Relaxed surfaces of BaYS2 (R-3m)

Miller indices refer to the conventional cell with roughly a = 4.1 Å, c = 21.0 Å. A slab's termination, or an adsorbate's site, needn't be the most stable one. Unless it was free, the lattice is the bulk crystal's, which may come from another functional.

A (10-14) slab (5 Ba, 10 S and 5 Y atoms), relaxed in r2SCAN:
20
Lattice="4.1041 0 0 0 8.545 0 0 0 27.9447" pbc="T T F"
S 0 5.016 7.877
Ba 2.052 2.574 8.025
S 0 0.197 8.123
Y 2.052 6.86 8.295
S 2.052 6.971 10.924
Y 0 0.346 10.992
Ba 0 4.58 11.036
S 2.052 2.229 11.124
S 0 0.409 13.794
Y 2.052 2.301 13.972
Ba 2.052 6.574 13.972
S 0 4.193 14.151
S 2.052 2.374 16.82
Ba 0 0.023 16.909
Y 0 4.257 16.953
S 2.052 6.177 17.021
Y 2.052 6.287 19.65
S 0 4.405 19.822
Ba 2.052 2.029 19.919
S 0 8.131 20.067

A (10-14) slab with S4Y2 beyond the crystal's formula (6 Ba, 16 S and 8 Y atoms), relaxed in r2SCAN:
30
Lattice="8.2083 0 0 0 8.545 0 0 0 24.9872" pbc="T T F"
Ba 2.054 2.683 7.857
S 0.041 5.213 7.88
S 4.065 5.21 7.887
S 4.074 0.292 8.24
S 0.03 0.294 8.261
Y 2.052 6.968 8.309
Y 6.16 6.996 8.26
Ba 8.161 4.549 10.914
Ba 4.147 4.552 10.938
S 6.156 6.981 10.921
Y 4.118 0.38 11.013
Y 8.202 0.362 11.049
S 2.053 6.969 10.97
S 2.048 2.246 11.067
S 6.165 2.206 11.193
S 4.095 0.426 13.794
S 0.004 0.385 13.92
Y 2.058 2.269 13.939
Y 6.143 2.251 13.974
S 0 4.207 14.017
Ba 6.113 6.624 14.049
S 4.104 4.195 14.067
Ba 2.1 6.627 14.073
S 2.022 2.337 16.726
S 6.186 2.34 16.747
Y 0 4.208 16.678
Y 4.101 4.18 16.727
S 2.011 5.963 17.107
S 6.195 5.966 17.1
Ba 8.206 8.494 17.13

A (10-14) slab with S4Y2 beyond the crystal's formula (6 Ba, 16 S and 8 Y atoms), relaxed in r2SCAN:
30
Lattice="4.1041 0 0 0 17.0899 0 0 0 27.9447" pbc="T T F"
S 0 14.198 7.848
Y 2.052 15.879 8.229
S 0 0.619 8.503
Ba 0 12.991 10.575
Ba 0 4.523 10.846
S 2.052 6.933 10.82
S 2.052 15.53 10.934
Y 0 0.422 11.105
S 2.052 10.62 11.062
S 2.052 2.247 11.338
Y 0 8.744 11.265
S 0 8.929 13.938
Y 2.052 10.839 13.864
S 0 12.748 13.923
S 0 0.4 14.022
S 0 4.218 14.006
Ba 2.052 6.574 13.972
Ba 2.052 15.119 13.972
Y 2.052 2.309 14.081
S 2.052 10.901 16.607
Y 0 4.404 16.679
Y 0 12.726 16.839
S 2.052 2.527 16.882
S 2.052 14.707 17.011
S 2.052 6.215 17.125
Ba 0 8.624 17.099
Ba 0 0.157 17.37
S 0 12.528 19.442
Y 2.052 14.358 19.716
S 0 16.04 20.096

A (10-14) slab with Ba2 beyond the crystal's formula (10 Ba, 16 S and 8 Y atoms), relaxed in r2SCAN:
34
Lattice="4.1041 0 0 0 17.0899 0 0 0 30.5879" pbc="T T F"
Ba 0 15.117 8.086
S 0 12.941 10.567
S 0 4.348 10.672
Ba 2.052 1.862 10.768
Ba 2.052 10.458 10.763
S 0 8.078 10.931
S 0 16.611 11.032
Y 2.052 6.193 11.096
Y 2.052 14.759 11.162
S 2.052 6.295 13.72
Ba 0 12.462 13.747
Ba 0 3.894 13.811
Y 0 8.219 13.819
S 2.052 14.846 13.819
S 2.052 1.549 13.931
S 2.052 10.098 13.865
Y 0 16.75 13.866
S 0 8.307 16.657
Y 2.052 10.196 16.722
S 0 16.848 16.723
Y 2.052 1.637 16.769
Ba 2.052 5.963 16.777
S 0 12.1 16.769
Ba 2.052 14.484 16.841
S 0 3.561 16.868
Y 0 12.187 19.426
Y 0 3.663 19.492
S 2.052 10.335 19.556
S 2.052 1.778 19.656
Ba 0 7.995 19.82
Ba 0 16.488 19.825
S 2.052 5.508 19.916
S 2.052 14.005 20.021
Ba 2.052 11.829 22.502
